Relaxed structures from a DFT study of the reaction SbH3(g) → SbH2* + H* (dissociative adsorption) at the two atoms of one dimer (bare Si and bare Si) on otherwise Cl-covered Si(001)-2×1

They can include metastable forms, forms that only their symmetry keeps from distorting, and reference structures, such as a clean host or a free molecule. Many lattices were held, and may come from another functional. Learned potentials proposed many of the starting structures, and made any amorphous part.

A slab (14 Cl, 35 H, 1 Sb and 112 Si atoms), relaxed in r2SCAN+rVV10 with the first 64 atoms held:
162
Lattice="15.3748 0 0 0 15.3748 0 0 0 25" pbc="T T F"
H 1.922 0.789 6
H 5.766 0.789 6
H 9.609 0.789 6
H 13.453 0.789 6
H 1.922 3.055 6
H 5.766 3.055 6
H 9.609 3.055 6
H 13.453 3.055 6
H 1.922 4.633 6
H 5.766 4.633 6
H 9.609 4.633 6
H 13.453 4.633 6
H 1.922 6.899 6
H 5.766 6.899 6
H 9.609 6.899 6
H 13.453 6.899 6
H 1.922 8.476 6
H 5.766 8.476 6
H 9.609 8.476 6
H 13.453 8.476 6
H 1.922 10.742 6
H 5.766 10.742 6
H 9.609 10.742 6
H 13.453 10.742 6
H 1.922 12.32 6
H 5.766 12.32 6
H 9.609 12.32 6
H 13.453 12.32 6
H 1.922 14.586 6
H 5.766 14.586 6
H 9.609 14.586 6
H 13.453 14.586 6
Si 1.922 1.922 6.968
Si 5.766 1.922 6.968
Si 9.609 1.922 6.968
Si 13.453 1.922 6.968
Si 1.922 5.766 6.968
Si 5.766 5.766 6.968
Si 9.609 5.766 6.968
Si 13.453 5.766 6.968
Si 1.922 9.609 6.968
Si 5.766 9.609 6.968
Si 9.609 9.609 6.968
Si 13.453 9.609 6.968
Si 1.922 13.453 6.968
Si 5.766 13.453 6.968
Si 9.609 13.453 6.968
Si 13.453 13.453 6.968
Si 0 1.922 8.327
Si 3.844 1.922 8.327
Si 7.687 1.922 8.327
Si 11.531 1.922 8.327
Si 0 5.766 8.327
Si 3.844 5.766 8.327
Si 7.687 5.766 8.327
Si 11.531 5.766 8.327
Si 0 9.609 8.327
Si 3.844 9.609 8.327
Si 7.687 9.609 8.327
Si 11.531 9.609 8.327
Si 0 13.453 8.327
Si 3.844 13.453 8.327
Si 7.687 13.453 8.327
Si 11.531 13.453 8.327
Si 3.874 0 9.682
Si 7.659 0 9.683
Si 11.562 0 9.682
Si 15.342 0 9.682
Si 3.875 3.845 9.684
Si 7.657 3.842 9.679
Si 11.56 3.844 9.683
Si 15.337 3.845 9.684
Si 3.874 7.687 9.682
Si 7.664 7.687 9.681
Si 11.564 7.686 9.683
Si 15.34 7.687 9.682
Si 3.875 11.53 9.683
Si 7.658 11.533 9.679
Si 11.564 11.533 9.68
Si 15.339 11.53 9.684
Si 1.921 0 10.958
Si 9.611 0 10.964
Si 1.919 3.844 10.956
Si 9.605 3.844 10.958
Si 1.92 7.687 10.956
Si 9.613 7.685 10.962
Si 1.921 11.53 10.957
Si 9.61 11.535 10.952
Si 5.767 0.002 11.114
Si 13.452 0 11.116
Si 5.771 3.848 11.118
Si 13.447 3.852 11.123
Si 5.769 7.687 11.109
Si 13.453 7.686 11.121
Si 5.769 11.53 11.114
Si 13.448 11.522 11.123
Si 1.919 1.923 12.277
Si 9.614 1.924 12.28
Si 1.916 5.765 12.277
Si 9.637 5.762 12.283
Si 1.919 9.609 12.278
Si 9.649 9.617 12.267
Si 9.615 13.45 12.279
Si 1.921 13.452 12.277
Si 5.766 1.924 12.511
Si 13.449 1.924 12.509
Si 5.778 5.775 12.516
Si 13.425 5.771 12.526
Si 5.772 9.603 12.507
Si 13.425 9.602 12.526
Si 5.764 13.453 12.509
Si 13.448 13.451 12.508
Si 3.753 5.764 13.75
Si 7.806 9.614 13.727
Si 0.09 1.924 13.757
Si 3.75 1.922 13.756
Si 7.782 1.923 13.757
Si 11.44 1.93 13.768
Si 0.083 5.767 13.756
Si 7.799 5.77 13.767
Si 11.42 5.859 13.797
Si 11.42 9.51 13.798
Si 0.083 9.606 13.753
Si 3.754 9.613 13.754
Si 11.44 13.442 13.769
Si 0.089 13.452 13.754
Si 3.749 13.454 13.76
Si 7.78 13.459 13.755
Si 8.658 7.705 14.823
Si 3.126 7.687 14.949
Si 8.424 11.528 14.93
Si 10.842 11.489 14.948
Si 0.706 0 14.966
Si 3.125 0.002 14.969
Si 8.403 0.002 14.969
Si 10.822 -0.001 14.97
Si 0.71 3.847 14.969
Si 3.128 3.845 14.963
Si 8.428 3.844 14.954
Si 10.847 3.881 14.952
Si 0.708 7.688 14.967
Si 0.705 11.528 14.963
Si 3.124 11.532 14.966
Si 11.029 7.683 15.284
Cl 3.826 0.009 16.906
Cl 0.022 3.84 16.91
Cl 3.842 3.848 16.898
Cl 7.691 3.857 16.895
Cl 11.505 3.881 16.912
Cl 0.02 7.69 16.909
Cl 3.857 7.679 16.891
Cl -0.001 11.534 16.898
Cl 3.825 11.531 16.907
Cl 7.668 11.457 16.871
Cl 11.476 11.485 16.917
Cl 7.69 15.369 16.903
Cl 11.513 15.372 16.91
Cl 15.372 15.373 16.899
Sb 8.012 7.874 17.366
H 6.512 8.33 18.014
H 9.062 8.948 18.134
H 8.333 6.454 18.224

A slab (14 Cl, 35 H, 1 Sb and 112 Si atoms), relaxed in r2SCAN+rVV10 with the first 64 atoms held:
162
Lattice="15.3748 0 0 0 15.3748 0 0 0 25" pbc="T T F"
H 1.922 0.789 6
H 5.766 0.789 6
H 9.609 0.789 6
H 13.453 0.789 6
H 1.922 3.055 6
H 5.766 3.055 6
H 9.609 3.055 6
H 13.453 3.055 6
H 1.922 4.633 6
H 5.766 4.633 6
H 9.609 4.633 6
H 13.453 4.633 6
H 1.922 6.899 6
H 5.766 6.899 6
H 9.609 6.899 6
H 13.453 6.899 6
H 1.922 8.476 6
H 5.766 8.476 6
H 9.609 8.476 6
H 13.453 8.476 6
H 1.922 10.742 6
H 5.766 10.742 6
H 9.609 10.742 6
H 13.453 10.742 6
H 1.922 12.32 6
H 5.766 12.32 6
H 9.609 12.32 6
H 13.453 12.32 6
H 1.922 14.586 6
H 5.766 14.586 6
H 9.609 14.586 6
H 13.453 14.586 6
Si 1.922 1.922 6.968
Si 5.766 1.922 6.968
Si 9.609 1.922 6.968
Si 13.453 1.922 6.968
Si 1.922 5.766 6.968
Si 5.766 5.766 6.968
Si 9.609 5.766 6.968
Si 13.453 5.766 6.968
Si 1.922 9.609 6.968
Si 5.766 9.609 6.968
Si 9.609 9.609 6.968
Si 13.453 9.609 6.968
Si 1.922 13.453 6.968
Si 5.766 13.453 6.968
Si 9.609 13.453 6.968
Si 13.453 13.453 6.968
Si 0 1.922 8.327
Si 3.844 1.922 8.327
Si 7.687 1.922 8.327
Si 11.531 1.922 8.327
Si 0 5.766 8.327
Si 3.844 5.766 8.327
Si 7.687 5.766 8.327
Si 11.531 5.766 8.327
Si 0 9.609 8.327
Si 3.844 9.609 8.327
Si 7.687 9.609 8.327
Si 11.531 9.609 8.327
Si 0 13.453 8.327
Si 3.844 13.453 8.327
Si 7.687 13.453 8.327
Si 11.531 13.453 8.327
Si 3.873 0 9.68
Si 7.659 0 9.682
Si 11.566 -0.001 9.679
Si 15.344 0 9.683
Si 3.877 3.846 9.684
Si 7.656 3.843 9.682
Si 11.56 3.843 9.68
Si 15.342 3.844 9.683
Si 3.876 7.687 9.684
Si 7.656 7.687 9.683
Si 11.555 7.686 9.684
Si 15.341 7.687 9.682
Si 3.878 11.53 9.683
Si 7.657 11.532 9.681
Si 11.562 11.531 9.68
Si 15.343 11.532 9.682
Si 1.923 0.002 10.96
Si 1.922 3.846 10.959
Si 9.609 3.843 10.957
Si 1.921 7.689 10.957
Si 9.603 7.683 10.967
Si 1.923 11.534 10.957
Si 9.609 11.529 10.956
Si 9.615 15.372 10.955
Si 5.764 0 11.111
Si 13.453 0.001 11.116
Si 13.448 3.845 11.115
Si 5.768 3.852 11.122
Si 5.767 7.687 11.12
Si 13.449 7.687 11.114
Si 5.769 11.525 11.119
Si 13.451 11.533 11.113
Si 1.924 1.925 12.28
Si 9.617 1.918 12.272
Si 1.92 5.768 12.279
Si 9.597 5.756 12.285
Si 1.921 9.612 12.275
Si 9.602 9.612 12.278
Si 1.923 13.455 12.279
Si 9.616 13.451 12.274
Si 5.762 1.922 12.505
Si 13.45 1.924 12.512
Si 5.775 5.773 12.528
Si 13.437 5.766 12.512
Si 5.778 9.604 12.523
Si 13.444 9.611 12.507
Si 5.766 13.453 12.505
Si 13.453 13.454 12.511
Si 7.782 1.916 13.738
Si 7.783 13.454 13.747
Si 0.092 1.923 13.757
Si 3.752 1.925 13.763
Si 11.438 1.925 13.767
Si 0.083 5.765 13.75
Si 3.748 5.769 13.764
Si 7.789 5.784 13.792
Si 11.421 5.776 13.764
Si 0.087 9.616 13.75
Si 3.75 9.609 13.756
Si 7.794 9.588 13.782
Si 11.428 9.599 13.752
Si 0.094 13.454 13.759
Si 3.754 13.455 13.758
Si 11.44 13.454 13.764
Si 0.711 0.002 14.97
Si 3.13 0.001 14.97
Si 8.395 0 14.96
Si 10.813 0.001 14.971
Si 0.705 3.846 14.967
Si 3.125 3.848 14.972
Si 8.389 3.827 14.961
Si 10.807 3.852 14.97
Si 0.692 7.69 14.956
Si 3.109 7.693 14.965
Si 8.405 7.688 15.049
Si 10.813 7.695 14.989
Si 0.715 11.532 14.968
Si 3.133 11.532 14.965
Si 8.4 11.535 14.957
Si 10.818 11.523 14.959
H 11.371 7.699 16.37
Cl 0.011 0.007 16.905
Cl 7.681 3.696 16.893
Cl 15.365 3.846 16.897
Cl 3.827 3.859 16.908
Cl 11.483 3.893 16.918
Cl 3.777 7.719 16.918
Cl 15.333 7.691 16.882
Cl 0.028 11.535 16.909
Cl 3.839 11.53 16.9
Cl 11.52 11.475 16.898
Cl 7.699 11.569 16.898
Cl 3.826 15.372 16.907
Cl 7.679 15.364 16.889
Cl 11.508 15.371 16.909
H 6.541 6.522 17.322
Sb 7.747 7.715 17.577
H 8.931 6.489 17.819

A slab (14 Cl, 35 H, 1 Sb and 112 Si atoms), relaxed in r2SCAN+rVV10 with the first 64 atoms held:
162
Lattice="15.3748 0 0 0 15.3748 0 0 0 25" pbc="T T F"
H 1.922 0.789 6
H 5.766 0.789 6
H 9.609 0.789 6
H 13.453 0.789 6
H 1.922 3.055 6
H 5.766 3.055 6
H 9.609 3.055 6
H 13.453 3.055 6
H 1.922 4.633 6
H 5.766 4.633 6
H 9.609 4.633 6
H 13.453 4.633 6
H 1.922 6.899 6
H 5.766 6.899 6
H 9.609 6.899 6
H 13.453 6.899 6
H 1.922 8.476 6
H 5.766 8.476 6
H 9.609 8.476 6
H 13.453 8.476 6
H 1.922 10.742 6
H 5.766 10.742 6
H 9.609 10.742 6
H 13.453 10.742 6
H 1.922 12.32 6
H 5.766 12.32 6
H 9.609 12.32 6
H 13.453 12.32 6
H 1.922 14.586 6
H 5.766 14.586 6
H 9.609 14.586 6
H 13.453 14.586 6
Si 1.922 1.922 6.968
Si 5.766 1.922 6.968
Si 9.609 1.922 6.968
Si 13.453 1.922 6.968
Si 1.922 5.766 6.968
Si 5.766 5.766 6.968
Si 9.609 5.766 6.968
Si 13.453 5.766 6.968
Si 1.922 9.609 6.968
Si 5.766 9.609 6.968
Si 9.609 9.609 6.968
Si 13.453 9.609 6.968
Si 1.922 13.453 6.968
Si 5.766 13.453 6.968
Si 9.609 13.453 6.968
Si 13.453 13.453 6.968
Si 0 1.922 8.327
Si 3.844 1.922 8.327
Si 7.687 1.922 8.327
Si 11.531 1.922 8.327
Si 0 5.766 8.327
Si 3.844 5.766 8.327
Si 7.687 5.766 8.327
Si 11.531 5.766 8.327
Si 0 9.609 8.327
Si 3.844 9.609 8.327
Si 7.687 9.609 8.327
Si 11.531 9.609 8.327
Si 0 13.453 8.327
Si 3.844 13.453 8.327
Si 7.687 13.453 8.327
Si 11.531 13.453 8.327
Si 3.875 0 9.682
Si 7.66 0 9.683
Si 11.562 0 9.681
Si 15.343 0 9.682
Si 3.875 3.845 9.684
Si 7.656 3.842 9.68
Si 11.559 3.843 9.683
Si 15.337 3.845 9.684
Si 3.874 7.687 9.682
Si 7.663 7.687 9.682
Si 11.563 7.686 9.682
Si 15.339 7.687 9.682
Si 3.875 11.53 9.683
Si 7.657 11.533 9.679
Si 11.563 11.533 9.679
Si 15.338 11.53 9.684
Si 1.922 0 10.958
Si 9.612 0.001 10.964
Si 1.919 3.843 10.956
Si 9.604 3.846 10.96
Si 1.92 7.687 10.955
Si 9.611 7.686 10.962
Si 1.92 11.53 10.957
Si 9.61 11.535 10.952
Si 5.767 0.002 11.114
Si 13.452 0 11.115
Si 5.77 3.848 11.119
Si 13.446 3.852 11.122
Si 5.769 7.686 11.11
Si 13.452 7.687 11.12
Si 5.768 11.529 11.115
Si 13.447 11.522 11.122
Si 1.921 1.923 12.278
Si 9.615 1.925 12.28
Si 1.915 5.765 12.276
Si 9.634 5.763 12.286
Si 1.918 9.608 12.277
Si 9.649 9.617 12.268
Si 1.922 13.452 12.278
Si 9.617 13.45 12.279
Si 5.767 1.924 12.512
Si 13.449 1.923 12.508
Si 5.775 5.775 12.519
Si 13.421 5.771 12.525
Si 5.772 9.602 12.509
Si 13.423 9.602 12.524
Si 5.765 13.453 12.509
Si 13.449 13.451 12.507
Si 0.081 9.608 13.75
Si 7.807 9.614 13.728
Si 0.09 1.922 13.756
Si 3.75 1.922 13.759
Si 7.783 1.923 13.759
Si 11.441 1.931 13.768
Si 0.079 5.766 13.751
Si 3.749 5.763 13.751
Si 7.797 5.771 13.771
Si 11.417 5.862 13.799
Si 11.42 9.508 13.799
Si 3.752 9.61 13.756
Si 11.442 13.443 13.769
Si 0.09 13.451 13.755
Si 3.75 13.453 13.76
Si 7.781 13.459 13.755
Si 8.655 7.706 14.831
Si 8.428 11.529 14.929
Si 10.846 11.489 14.948
Si 0.707 -0.001 14.966
Si 3.125 0 14.97
Si 8.406 0.001 14.969
Si 10.824 0 14.97
Si 0.705 3.847 14.966
Si 3.125 3.844 14.965
Si 8.428 3.843 14.956
Si 10.848 3.883 14.952
Si 0.697 7.687 14.962
Si 3.115 7.685 14.951
Si 0.706 11.527 14.964
Si 3.125 11.53 14.965
Si 11.028 7.684 15.29
Cl 3.828 0 16.906
Cl 11.516 0 16.911
Cl 0.006 3.846 16.903
Cl 3.837 3.85 16.901
Cl 7.7 3.849 16.9
Cl 11.505 3.882 16.912
Cl 3.832 7.669 16.899
Cl 15.361 7.689 16.897
Cl 0.002 11.531 16.899
Cl 3.828 11.523 16.906
Cl 7.681 11.459 16.874
Cl 11.478 11.484 16.917
Cl 0 15.372 16.9
Cl 7.696 15.363 16.905
Sb 7.944 7.898 17.355
H 6.447 8.449 17.924
H 8.134 6.465 18.23
H 9.023 8.908 18.168

A slab (14 Cl, 35 H, 1 Sb and 112 Si atoms), relaxed in r2SCAN+rVV10 with the first 64 atoms held:
162
Lattice="15.3748 0 0 0 15.3748 0 0 0 25" pbc="T T F"
H 1.922 0.789 6
H 5.766 0.789 6
H 9.609 0.789 6
H 13.453 0.789 6
H 1.922 3.055 6
H 5.766 3.055 6
H 9.609 3.055 6
H 13.453 3.055 6
H 1.922 4.633 6
H 5.766 4.633 6
H 9.609 4.633 6
H 13.453 4.633 6
H 1.922 6.899 6
H 5.766 6.899 6
H 9.609 6.899 6
H 13.453 6.899 6
H 1.922 8.476 6
H 5.766 8.476 6
H 9.609 8.476 6
H 13.453 8.476 6
H 1.922 10.742 6
H 5.766 10.742 6
H 9.609 10.742 6
H 13.453 10.742 6
H 1.922 12.32 6
H 5.766 12.32 6
H 9.609 12.32 6
H 13.453 12.32 6
H 1.922 14.586 6
H 5.766 14.586 6
H 9.609 14.586 6
H 13.453 14.586 6
Si 1.922 1.922 6.968
Si 5.766 1.922 6.968
Si 9.609 1.922 6.968
Si 13.453 1.922 6.968
Si 1.922 5.766 6.968
Si 5.766 5.766 6.968
Si 9.609 5.766 6.968
Si 13.453 5.766 6.968
Si 1.922 9.609 6.968
Si 5.766 9.609 6.968
Si 9.609 9.609 6.968
Si 13.453 9.609 6.968
Si 1.922 13.453 6.968
Si 5.766 13.453 6.968
Si 9.609 13.453 6.968
Si 13.453 13.453 6.968
Si 0 1.922 8.327
Si 3.844 1.922 8.327
Si 7.687 1.922 8.327
Si 11.531 1.922 8.327
Si 0 5.766 8.327
Si 3.844 5.766 8.327
Si 7.687 5.766 8.327
Si 11.531 5.766 8.327
Si 0 9.609 8.327
Si 3.844 9.609 8.327
Si 7.687 9.609 8.327
Si 11.531 9.609 8.327
Si 0 13.453 8.327
Si 3.844 13.453 8.327
Si 7.687 13.453 8.327
Si 11.531 13.453 8.327
Si 3.874 0 9.682
Si 7.655 0 9.683
Si 11.557 0 9.683
Si 15.342 0 9.682
Si 3.881 3.845 9.685
Si 7.656 3.843 9.682
Si 11.562 3.842 9.678
Si 15.344 3.845 9.684
Si 3.879 7.687 9.682
Si 7.652 7.687 9.682
Si 11.554 7.687 9.68
Si 15.345 7.687 9.681
Si 3.881 11.53 9.685
Si 7.655 11.532 9.681
Si 11.562 11.533 9.678
Si 15.344 11.53 9.683
Si 1.92 0.002 10.96
Si 1.924 3.845 10.957
Si 9.612 3.838 10.953
Si 1.924 7.689 10.956
Si 9.604 7.684 10.959
Si 1.924 11.533 10.957
Si 9.611 11.534 10.951
Si 9.605 15.372 10.965
Si 5.764 0 11.117
Si 13.449 0 11.114
Si 13.448 3.845 11.115
Si 5.771 3.854 11.127
Si 5.764 7.687 11.123
Si 13.448 7.687 11.106
Si 5.771 11.52 11.127
Si 13.449 11.531 11.114
Si 1.92 1.925 12.28
Si 9.6 1.922 12.28
Si 1.927 5.767 12.277
Si 9.569 5.758 12.274
Si 1.926 9.611 12.277
Si 9.566 9.613 12.268
Si 9.601 13.447 12.281
Si 1.921 13.454 12.279
Si 5.766 1.924 12.511
Si 13.448 1.922 12.511
Si 5.793 5.774 12.533
Si 13.442 5.773 12.509
Si 5.795 9.6 12.533
Si 13.445 9.601 12.506
Si 5.767 13.45 12.511
Si 13.45 13.452 12.511
Si 0.089 5.767 13.748
Si 11.415 5.758 13.747
Si 0.089 9.614 13.749
Si 11.414 9.613 13.733
Si 0.089 1.925 13.759
Si 3.75 1.925 13.76
Si 7.775 1.93 13.769
Si 11.432 1.919 13.757
Si 3.757 5.769 13.759
Si 7.8 5.862 13.805
Si 7.802 9.507 13.805
Si 3.758 9.607 13.757
Si 7.777 13.438 13.77
Si 0.09 13.457 13.76
Si 3.751 13.452 13.758
Si 11.434 13.451 13.758
Si 10.522 7.689 14.761
Si 10.793 11.524 14.946
Si 0.713 0.005 14.971
Si 3.132 0.001 14.968
Si 3.126 3.848 14.971
Si 10.788 3.841 14.952
Si 0.706 3.851 14.965
Si 8.369 3.88 14.955
Si 0.706 7.691 14.953
Si 3.127 7.689 14.971
Si 0.712 11.533 14.964
Si 3.131 11.528 14.967
Si 8.374 11.487 14.956
Si 8.392 15.372 14.97
Si 10.81 15.372 14.969
Si 8.198 7.684 15.303
H 11.517 7.73 16.199
Cl 0.013 0.017 16.909
Cl 3.841 -0.001 16.901
Cl 3.816 3.84 16.911
Cl 7.707 3.878 16.913
Cl 11.539 3.866 16.884
Cl 15.365 3.875 16.899
Cl 3.829 7.69 16.908
Cl 15.32 7.699 16.881
Cl 0.013 11.531 16.904
Cl 3.824 11.533 16.906
Cl 7.721 11.482 16.917
Cl 11.561 11.465 16.874
Cl 7.7 15.371 16.911
Cl 11.521 15.365 16.904
H 10.147 8.869 17.949
H 10.324 6.448 17.974
Sb 11.44 7.748 18.016

A slab (14 Cl, 35 H, 1 Sb and 112 Si atoms), relaxed in r2SCAN+rVV10 with the first 64 atoms held:
162
Lattice="15.3748 0 0 0 15.3748 0 0 0 25" pbc="T T F"
H 1.922 0.789 6
H 5.766 0.789 6
H 9.609 0.789 6
H 13.453 0.789 6
H 1.922 3.055 6
H 5.766 3.055 6
H 9.609 3.055 6
H 13.453 3.055 6
H 1.922 4.633 6
H 5.766 4.633 6
H 9.609 4.633 6
H 13.453 4.633 6
H 1.922 6.899 6
H 5.766 6.899 6
H 9.609 6.899 6
H 13.453 6.899 6
H 1.922 8.476 6
H 5.766 8.476 6
H 9.609 8.476 6
H 13.453 8.476 6
H 1.922 10.742 6
H 5.766 10.742 6
H 9.609 10.742 6
H 13.453 10.742 6
H 1.922 12.32 6
H 5.766 12.32 6
H 9.609 12.32 6
H 13.453 12.32 6
H 1.922 14.586 6
H 5.766 14.586 6
H 9.609 14.586 6
H 13.453 14.586 6
Si 1.922 1.922 6.968
Si 5.766 1.922 6.968
Si 9.609 1.922 6.968
Si 13.453 1.922 6.968
Si 1.922 5.766 6.968
Si 5.766 5.766 6.968
Si 9.609 5.766 6.968
Si 13.453 5.766 6.968
Si 1.922 9.609 6.968
Si 5.766 9.609 6.968
Si 9.609 9.609 6.968
Si 13.453 9.609 6.968
Si 1.922 13.453 6.968
Si 5.766 13.453 6.968
Si 9.609 13.453 6.968
Si 13.453 13.453 6.968
Si 0 1.922 8.327
Si 3.844 1.922 8.327
Si 7.687 1.922 8.327
Si 11.531 1.922 8.327
Si 0 5.766 8.327
Si 3.844 5.766 8.327
Si 7.687 5.766 8.327
Si 11.531 5.766 8.327
Si 0 9.609 8.327
Si 3.844 9.609 8.327
Si 7.687 9.609 8.327
Si 11.531 9.609 8.327
Si 0 13.453 8.327
Si 3.844 13.453 8.327
Si 7.687 13.453 8.327
Si 11.531 13.453 8.327
Si 3.875 0 9.682
Si 7.659 0 9.684
Si 11.562 0 9.682
Si 15.343 0 9.682
Si 3.873 3.844 9.683
Si 7.655 3.842 9.68
Si 11.561 3.844 9.684
Si 15.337 3.845 9.685
Si 3.873 7.687 9.681
Si 7.662 7.687 9.681
Si 11.564 7.686 9.682
Si 15.339 7.687 9.682
Si 3.873 11.531 9.682
Si 7.656 11.533 9.678
Si 11.564 11.532 9.68
Si 15.338 11.53 9.684
Si 1.922 -0.001 10.959
Si 9.612 0 10.965
Si 1.918 3.843 10.957
Si 9.604 3.842 10.957
Si 1.919 7.687 10.956
Si 9.612 7.687 10.961
Si 1.92 11.53 10.957
Si 9.609 11.537 10.95
Si 5.767 -0.001 11.116
Si 13.452 0 11.116
Si 5.767 3.843 11.114
Si 13.446 3.853 11.126
Si 5.767 7.686 11.108
Si 13.452 7.686 11.121
Si 5.767 11.531 11.112
Si 13.448 11.521 11.125
Si 1.921 1.922 12.279
Si 9.615 1.924 12.282
Si 1.914 5.765 12.277
Si 9.639 5.763 12.281
Si 1.917 9.608 12.276
Si 9.648 9.618 12.266
Si 9.615 13.449 12.282
Si 1.922 13.451 12.278
Si 5.766 1.922 12.512
Si 13.449 1.923 12.51
Si 5.766 5.769 12.508
Si 13.425 5.773 12.531
Si 5.766 9.605 12.503
Si 13.426 9.6 12.528
Si 5.764 13.451 12.511
Si 13.449 13.451 12.509
Si 7.788 5.743 13.749
Si 7.798 9.623 13.722
Si 0.09 1.922 13.757
Si 3.75 1.921 13.76
Si 7.783 1.918 13.758
Si 11.44 1.931 13.77
Si 0.084 5.769 13.759
Si 3.748 5.763 13.751
Si 11.418 5.853 13.801
Si 11.419 9.521 13.796
Si 0.085 9.603 13.756
Si 3.75 9.611 13.752
Si 11.441 13.444 13.77
Si 0.09 13.451 13.754
Si 3.75 13.452 13.763
Si 7.781 13.451 13.758
Si 8.636 7.691 14.771
Si 8.423 11.524 14.945
Si 3.125 0 14.972
Si 10.82 0 14.971
Si 0.708 3.845 14.967
Si 3.127 3.844 14.967
Si 8.423 3.835 14.963
Si 10.842 3.879 14.958
Si 0.718 7.687 14.975
Si 3.142 7.687 14.959
Si 0.704 11.527 14.963
Si 3.123 11.528 14.969
Si 10.842 11.494 14.955
Si 0.706 15.373 14.966
Si 8.401 15.371 14.969
Si 10.989 7.691 15.262
H 7.844 7.719 16.217
Cl 3.822 0.003 16.91
Cl 11.512 0.004 16.911
Cl 0.009 3.839 16.905
Cl 3.83 3.851 16.903
Cl 7.682 3.852 16.893
Cl 11.502 3.891 16.916
Cl 0.012 7.689 16.912
Cl 3.928 7.686 16.871
Cl 3.816 11.522 16.91
Cl 7.67 11.451 16.879
Cl 11.489 11.487 16.918
Cl 15.369 11.53 16.896
Cl 7.688 15.364 16.903
Cl 15.373 15.368 16.899
Sb 8.835 8.003 17.822
H 9.163 6.319 17.864
H 7.223 7.698 18.42
